Relaxed structures: I4/mcm Zr2Ni(211) on I4/mcm KN3(100)

3 cells of Zr2Ni(211) on 3 of KN3(100), with [11-3] along [011]; the film is strained by +1.7% and −4.5% in the plane and +2.4% along its normal. The learned potential PET-MAD placed the film on the substrate, for up to three pairs of terminations. DFT then relaxed up to 6 Å on each side of the interface, with the rest of the substrate held and the rest of the film rigid, and the same atoms of each slab alone.

The strained slab of I4/mcm Zr2Ni(211) alone (30 Ni and 60 Zr atoms), relaxed in r2SCAN+rVV10:
90
Lattice="6.0584 6.9073 0 -12.1168 6.9073 0 0 0 25.6" pbc="T T F"
Ni 0.599 3.358 6.766
Ni -9.499 5.661 6.766
Ni -1.421 7.964 6.766
Ni 2.066 4.981 7.746
Ni -8.031 7.284 7.746
Ni 0.047 9.586 7.747
Zr -0.467 1.095 7.887
Zr -2.487 5.7 7.887
Zr -4.506 10.304 7.887
Zr -3.431 2.455 8.254
Zr -7.623 4.708 8.288
Zr 0.455 7.011 8.287
Zr -5.45 7.059 8.255
Zr -9.642 9.313 8.287
Zr -7.47 11.664 8.254
Ni -4.846 4.631 8.8
Ni 3.232 6.933 8.799
Ni -6.866 9.236 8.799
Zr -0.427 3.947 8.87
Zr -10.524 6.249 8.87
Zr -2.446 8.552 8.871
Ni -1.651 1.92 10.149
Ni -3.67 6.525 10.149
Ni -5.69 11.13 10.149
Zr 1.98 4.929 10.4
Zr -8.117 7.232 10.4
Zr -0.039 9.534 10.4
Zr 1.02 1.779 10.847
Zr -0.999 6.383 10.847
Zr -3.019 10.989 10.848
Zr -3.099 4.029 10.887
Zr 4.978 6.331 10.887
Zr -5.119 8.634 10.887
Zr -6 5.462 11.252
Zr 2.078 7.765 11.252
Zr -8.02 10.067 11.252
Ni -0.45 3.855 11.575
Ni -10.547 6.157 11.575
Ni -2.469 8.46 11.575
Ni 0.782 5.776 12.796
Ni -9.316 8.078 12.796
Ni -1.238 10.38 12.796
Zr -1.712 1.866 13.013
Zr -3.732 6.471 13.013
Zr -5.751 11.076 13.013
Zr -4.643 3.31 13.416
Zr 3.435 5.612 13.416
Zr -6.663 7.915 13.416
Zr 1.38 3.284 13.481
Zr -8.717 5.586 13.481
Zr -0.64 7.889 13.481
Zr -1.558 4.706 13.903
Zr -11.655 7.008 13.903
Zr -3.577 9.311 13.903
Ni -6.095 5.403 14.094
Ni 1.983 7.706 14.094
Ni -8.115 10.008 14.094
Ni -2.849 2.714 15.354
Ni -4.868 7.319 15.354
Ni -6.888 11.924 15.354
Zr 0.747 5.719 15.648
Zr -9.35 8.021 15.648
Zr -1.273 10.323 15.648
Zr -0.204 2.493 15.986
Zr -2.223 7.097 15.986
Zr -4.243 11.702 15.986
Zr -4.344 4.821 16.147
Zr 3.734 7.124 16.147
Zr -6.363 9.426 16.147
Zr 2.882 3.994 16.545
Zr -7.216 6.296 16.545
Zr 0.862 8.599 16.545
Ni -1.63 4.57 16.686
Ni -11.727 6.873 16.686
Ni -3.649 9.175 16.686
Ni -0.451 6.367 17.998
Ni -10.549 8.669 17.998
Ni -2.471 10.971 17.998
Zr -2.852 2.658 18.11
Zr -4.872 7.263 18.11
Zr -6.891 11.868 18.11
Zr -6.001 4.236 18.531
Zr 2.077 6.539 18.531
Zr -8.021 8.841 18.531
Zr 0.309 3.917 18.565
Zr -9.788 6.22 18.565
Zr -1.71 8.522 18.565
Zr -0.71 0.899 18.893
Zr -2.73 5.504 18.893
Zr -4.749 10.109 18.893
